Relaxed structures from a DFT study of C on N's site in TiN (Fm-3m)

They can include metastable forms and reference structures, such as a clean host or a free molecule. Learned potentials proposed many of the starting structures, and made any amorphous part.

A periodic cell (CN63Ti64), relaxed in PBEsol:
128
Lattice="0 8.4076 8.4076 8.4076 0 8.4076 8.4076 8.4076 0" pbc="T T T"
Ti 2.103 2.101 0.019
Ti 6.304 6.304 0.013
Ti 2.1 0.018 2.101
Ti 0.018 2.101 2.1
C 2.101 2.101 2.101
Ti 4.184 2.101 2.1
Ti 2.1 4.184 2.101
N 4.208 4.207 2.101
N 6.305 6.305 2.101
N 8.403 8.402 2.101
Ti 2.103 2.101 4.183
N 4.207 2.101 4.207
N 2.101 4.207 4.207
Ti 4.217 4.216 4.219
N 6.304 4.203 4.202
Ti 8.393 4.217 4.219
N 4.203 6.304 4.202
Ti 6.304 6.305 4.188
N 8.407 6.306 4.202
Ti 4.218 8.392 4.219
N 6.306 8.407 4.202
Ti 8.394 8.393 4.218
N 10.509 8.403 4.207
N 8.403 10.509 4.207
Ti 6.307 0.011 6.303
N 6.305 2.101 6.304
N 4.203 4.203 6.304
Ti 6.307 4.191 6.303
N 8.407 4.203 6.305
Ti 0.012 6.305 6.305
N 2.101 6.305 6.304
Ti 4.191 6.305 6.305
N 6.305 6.305 6.304
Ti 8.419 6.305 6.305
N 10.509 6.305 6.304
Ti 12.599 6.305 6.305
N 4.203 8.407 6.305
Ti 6.307 8.419 6.303
N 8.407 8.407 6.304
Ti 10.508 8.419 6.308
N 12.611 8.407 6.304
N 6.305 10.509 6.305
Ti 8.42 10.508 6.309
N 10.509 10.509 6.311
Ti 12.598 10.508 6.309
Ti 6.307 12.599 6.303
N 8.407 12.61 6.304
Ti 10.508 12.598 6.307
N 8.403 2.101 8.402
Ti 4.218 4.217 8.39
N 6.306 4.203 8.407
Ti 8.394 4.216 8.391
N 10.509 4.207 8.402
N 4.203 6.306 8.407
Ti 6.304 6.304 8.42
N 8.407 6.304 8.407
Ti 10.511 6.309 8.421
N 12.611 6.304 8.407
N 2.101 8.402 8.402
Ti 4.217 8.393 8.39
N 6.304 8.407 8.407
Ti 8.393 8.392 8.39
N 10.509 8.408 8.408
Ti 12.626 8.392 8.39
N 14.714 8.407 8.407
N 4.207 10.508 8.402
Ti 6.308 10.509 8.421
N 8.409 10.508 8.408
Ti 10.511 10.509 8.427
N 12.61 10.509 8.408
Ti 14.707 10.509 8.421
N 6.304 12.61 8.407
Ti 8.393 12.625 8.39
N 10.509 12.609 8.408
N 8.407 14.713 8.407
Ti 10.511 14.708 8.421
N 8.403 4.207 10.508
N 6.305 6.305 10.508
Ti 8.42 6.309 10.507
N 10.509 6.311 10.508
Ti 12.598 6.309 10.507
N 4.208 8.402 10.508
Ti 6.311 8.419 10.509
N 8.409 8.408 10.508
Ti 10.508 8.425 10.509
N 12.61 8.408 10.508
Ti 14.71 8.419 10.509
N 6.312 10.509 10.508
Ti 8.426 10.508 10.507
N 10.509 10.508 10.508
Ti 12.592 10.508 10.507
N 14.707 10.509 10.508
Ti 6.311 12.598 10.509
N 8.409 12.609 10.508
Ti 10.508 12.592 10.509
N 12.61 12.609 10.508
Ti 14.71 12.598 10.509
Ti 8.42 14.708 10.507
N 10.509 14.706 10.508
Ti 12.598 14.708 10.507
Ti 6.304 6.305 12.596
N 8.407 6.304 12.61
Ti 10.511 6.309 12.595
N 6.304 8.407 12.61
Ti 8.393 8.392 12.626
N 10.509 8.408 12.609
Ti 6.308 10.509 12.595
N 8.409 10.509 12.609
Ti 10.511 10.509 12.589
N 12.61 10.509 12.609
Ti 14.707 10.509 12.596
N 10.509 12.609 12.609
Ti 12.626 12.625 12.627
N 14.714 12.61 12.61
Ti 16.801 12.624 12.626
Ti 10.511 14.708 12.596
N 12.611 14.713 12.61
Ti 12.624 16.801 12.626
N 8.407 8.407 14.713
Ti 10.508 8.419 14.707
Ti 8.42 10.508 14.709
N 10.509 10.509 14.705
Ti 12.598 10.508 14.709
Ti 10.508 12.598 14.707
N 12.611 12.61 14.713
N 14.713 14.712 14.712
Ti 12.625 12.624 16.798
Ti 16.801 16.801 16.798
